Relaxed structures: Fm-3m SrSe(100) on I-42d CuGaS2(110)

6 cells of SrSe(100) on 3 of CuGaS2(110), with [001] along [1-11]; the film is strained by +3.1% and −2.5% in the plane and +0.2% along its normal. The learned potential PET-MAD placed the film on the substrate, for up to three pairs of terminations. DFT then relaxed up to 6 Å on each side of the interface, with the rest of the substrate held and the rest of the film rigid, and the same atoms of each slab alone.

The interface (36 Cu, 36 Ga, 72 S, 36 Se and 36 Sr atoms), relaxed in r2SCAN+rVV10:
216
Lattice="6.4373 0 0 0.2435 18.2918 0 0 0 53.76" pbc="T T F"
S 3.248 2.337 7.163
S 1.183 8.434 7.163
S 5.556 14.531 7.163
S 5.389 5.406 7.487
S 3.324 11.504 7.487
S 1.26 17.601 7.487
Ga 2.929 0.373 8.008
Cu 5.068 3.237 8.017
Ga 0.864 6.47 8.008
Cu 3.003 9.334 8.017
Ga 5.237 12.568 8.008
Cu 0.939 15.431 8.017
Cu 2.353 2.87 9.184
Cu 0.289 8.968 9.184
Cu 4.661 15.065 9.184
S 0.088 2.283 9.395
S 2.195 5.25 9.363
Ga 4.312 6.092 9.36
S 4.461 8.38 9.395
S 6.568 11.347 9.363
Ga 2.247 12.189 9.36
S 2.397 14.477 9.395
S 4.503 17.445 9.363
Ga 6.62 18.287 9.36
S 3.263 2.287 11.229
Ga 5.424 3.061 11.239
S 5.42 5.346 11.246
Cu 1.143 6.093 11.224
S 1.199 8.384 11.229
Ga 3.359 9.158 11.239
S 3.355 11.443 11.246
Cu 5.516 12.19 11.224
S 5.572 14.482 11.229
Ga 1.295 15.255 11.239
S 1.29 17.541 11.246
Cu 3.451 18.287 11.224
Cu 0 0 13.115
S 6.467 2.285 13.117
Ga 2.186 3.049 13.115
S 2.218 5.337 13.113
Cu 4.373 6.097 13.115
S 4.402 8.382 13.117
Ga 0.122 9.146 13.115
S 0.153 11.434 13.113
Cu 2.308 12.194 13.115
S 2.337 14.48 13.117
Ga 4.495 15.243 13.115
S 4.526 17.531 13.113
Ga 3.219 0 14.991
S 3.25 2.288 14.993
Cu 5.405 3.049 14.991
S 5.434 5.334 14.989
Ga 1.154 6.097 14.991
S 1.185 8.385 14.993
Cu 3.34 9.146 14.991
S 3.37 11.431 14.989
Ga 5.527 12.194 14.991
S 5.558 14.482 14.993
Cu 1.276 15.243 14.991
S 1.305 17.528 14.989
Ga 0 0 16.867
S 0.031 2.288 16.865
Cu 2.186 3.049 16.867
S 2.216 5.334 16.868
Ga 4.373 6.097 16.867
S 4.404 8.385 16.865
Cu 0.122 9.146 16.867
S 6.588 11.431 16.868
Ga 2.308 12.194 16.867
S 2.34 14.482 16.865
Cu 4.495 15.243 16.867
S 4.524 17.528 16.868
Cu 3.219 0 18.742
S 3.248 2.285 18.741
Ga 5.405 3.049 18.742
S 5.436 5.337 18.744
Cu 1.154 6.097 18.742
S 1.183 8.382 18.741
Ga 3.34 9.146 18.742
S 3.372 11.434 18.744
Cu 5.527 12.194 18.742
S 5.556 14.48 18.741
Ga 1.276 15.243 18.742
S 1.307 17.531 18.744
Cu 0 0 20.618
S 6.467 2.285 20.62
Ga 2.186 3.049 20.618
S 2.218 5.337 20.616
Cu 4.373 6.097 20.618
S 4.402 8.382 20.62
Ga 0.122 9.146 20.618
S 0.153 11.434 20.616
Cu 2.308 12.194 20.618
S 2.337 14.48 20.62
Ga 4.495 15.243 20.618
S 4.526 17.531 20.616
Ga 3.219 0 22.494
S 3.25 2.288 22.496
Cu 5.405 3.049 22.494
S 5.434 5.334 22.492
Ga 1.154 6.097 22.494
S 1.185 8.385 22.496
Cu 3.34 9.146 22.494
S 3.37 11.431 22.492
Ga 5.527 12.194 22.494
S 5.558 14.482 22.496
Cu 1.276 15.243 22.494
S 1.305 17.528 22.492
S 0.046 2.286 24.299
Ga 4.37 6.166 24.336
S 2.399 14.458 24.344
S 4.594 17.475 24.316
Cu 2.17 3.092 24.363
S 2.213 5.378 24.386
S 4.326 8.436 24.412
S 6.58 11.411 24.363
Ga 2.31 12.173 24.41
Ga 0.287 18.279 24.368
Cu 6.54 9.103 24.453
Cu 4.577 15.178 24.459
S 3.316 2.129 26.079
Ga 5.358 3.065 26.136
S 5.415 5.352 26.213
Cu 5.464 12.179 26.194
S 1.472 17.489 26.157
Ga 3.132 9.181 26.264
S 5.688 14.48 26.335
Ga 1.415 15.201 26.264
Cu 3.65 18.148 26.252
Cu 1.205 6.007 26.392
S 3.291 11.458 26.358
S 1.001 8.34 26.456
Ga 1.858 3.378 27.175
Cu 6.222 0.141 27.502
Cu 3.916 6.209 27.615
S 0.05 2.304 27.933
S 4.144 8.379 28.141
S 6.497 11.543 28.099
S 2.578 14.524 28.098
Ga 4.745 15.43 28.207
S 4.566 17.65 28.221
S 2.113 5.187 28.348
Ga 6.229 9.359 28.274
Cu 2.208 12.263 28.415
Se 5.635 15.155 30.549
Se 6.191 9.037 30.804
Sr 5.423 0.095 30.927
Sr 2.85 9.092 30.92
Se 2.72 12.146 30.892
Sr 5.897 12.133 30.876
Sr 2.423 15.326 30.929
Sr 2.358 3.119 31.043
Sr 5.841 5.991 31.027
Se 2.14 0.053 31.069
Se 5.524 3.074 31.152
Se 2.676 6.167 31.276
Sr 2.612 12.19 34.042
Se 5.834 12.196 34.023
Se 2.539 15.226 34.047
Sr 2.312 0.022 34.092
Sr 5.622 3.043 34.146
Se 5.779 6.128 34.132
Sr 5.867 9.138 34.127
Se 2.653 9.18 34.082
Sr 5.754 15.243 34.118
Se 5.765 18.242 34.092
Se 2.398 3.057 34.154
Sr 2.55 6.104 34.196
Se 2.409 0.002 37.226
Sr 5.628 0.002 37.226
Sr 2.45 3.05 37.226
Se 5.669 3.05 37.226
Se 2.49 6.099 37.226
Sr 5.709 6.099 37.226
Sr 2.531 9.148 37.226
Se 5.75 9.148 37.226
Se 2.572 12.196 37.226
Sr 5.79 12.196 37.226
Sr 2.612 15.245 37.226
Se 5.831 15.245 37.226
Sr 2.409 0.002 40.358
Se 5.628 0.002 40.358
Se 2.45 3.05 40.358
Sr 5.669 3.05 40.358
Sr 2.49 6.099 40.358
Se 5.709 6.099 40.358
Se 2.531 9.148 40.358
Sr 5.75 9.148 40.358
Sr 2.572 12.196 40.358
Se 5.79 12.196 40.358
Se 2.612 15.245 40.358
Sr 5.831 15.245 40.358
Se 2.409 0.006 43.465
Sr 5.637 0.006 43.492
Sr 2.459 3.054 43.492
Se 5.668 3.055 43.465
Se 2.49 6.104 43.465
Sr 5.718 6.103 43.492
Sr 2.54 9.152 43.492
Se 5.75 9.152 43.465
Se 2.571 12.201 43.465
Sr 5.799 12.2 43.492
Sr 2.621 15.249 43.492
Se 5.831 15.25 43.465
Sr 2.411 0.006 46.525
Sr 5.67 3.055 46.525
Sr 2.492 6.103 46.525
Sr 5.752 9.152 46.525
Sr 2.574 12.201 46.525
Sr 5.833 15.249 46.525
Se 5.629 0.007 46.609
Se 2.451 3.055 46.609
Se 5.71 6.104 46.609
Se 2.532 9.153 46.609
Se 5.792 12.201 46.609
Se 2.614 15.25 46.609

The strained slab of Fm-3m SrSe(100) alone (36 Se and 36 Sr atoms), relaxed in r2SCAN+rVV10:
72
Lattice="6.4373 0 0 0.2435 18.2918 0 0 0 28.8" pbc="T T F"
Se 2.402 0.016 6.584
Se 5.661 3.064 6.584
Se 2.483 6.113 6.584
Se 5.743 9.161 6.584
Se 2.564 12.21 6.584
Se 5.824 15.259 6.584
Sr 5.621 0.015 6.668
Sr 2.443 3.063 6.668
Sr 5.703 6.112 6.668
Sr 2.525 9.161 6.668
Sr 5.784 12.209 6.668
Sr 2.606 15.258 6.668
Sr 2.403 0.013 9.7
Se 5.62 0.014 9.727
Se 2.442 3.063 9.727
Sr 5.662 3.062 9.7
Sr 2.484 6.111 9.7
Se 5.701 6.112 9.727
Se 2.523 9.16 9.727
Sr 5.743 9.159 9.7
Sr 2.565 12.208 9.7
Se 5.782 12.209 9.727
Se 2.604 15.258 9.727
Sr 5.824 15.257 9.7
Se 2.401 0.011 12.834
Sr 5.619 0.011 12.834
Sr 2.441 3.06 12.834
Se 5.66 3.06 12.834
Se 2.482 6.109 12.834
Sr 5.7 6.109 12.834
Sr 2.522 9.157 12.834
Se 5.741 9.157 12.834
Se 2.563 12.206 12.834
Sr 5.782 12.206 12.834
Sr 2.604 15.255 12.834
Se 5.822 15.255 12.834
Sr 2.401 0.011 15.965
Se 5.619 0.011 15.965
Se 2.441 3.06 15.965
Sr 5.66 3.06 15.965
Sr 2.482 6.109 15.965
Se 5.7 6.109 15.965
Se 2.522 9.157 15.965
Sr 5.741 9.157 15.965
Sr 2.563 12.206 15.965
Se 5.782 12.206 15.965
Se 2.604 15.255 15.965
Sr 5.822 15.255 15.965
Se 2.401 0.016 19.073
Sr 5.628 0.015 19.099
Sr 2.45 3.064 19.099
Se 5.66 3.065 19.073
Se 2.482 6.113 19.073
Sr 5.709 6.113 19.099
Sr 2.531 9.161 19.099
Se 5.741 9.162 19.073
Se 2.563 12.211 19.073
Sr 5.79 12.21 19.099
Sr 2.612 15.259 19.099
Se 5.822 15.259 19.073
Sr 2.402 0.016 22.132
Sr 5.662 3.064 22.132
Sr 2.484 6.113 22.132
Sr 5.743 9.162 22.132
Sr 2.565 12.21 22.132
Sr 5.824 15.259 22.132
Se 5.621 0.017 22.216
Se 2.443 3.065 22.216
Se 5.702 6.114 22.216
Se 2.524 9.162 22.216
Se 5.783 12.211 22.216
Se 2.605 15.26 22.216
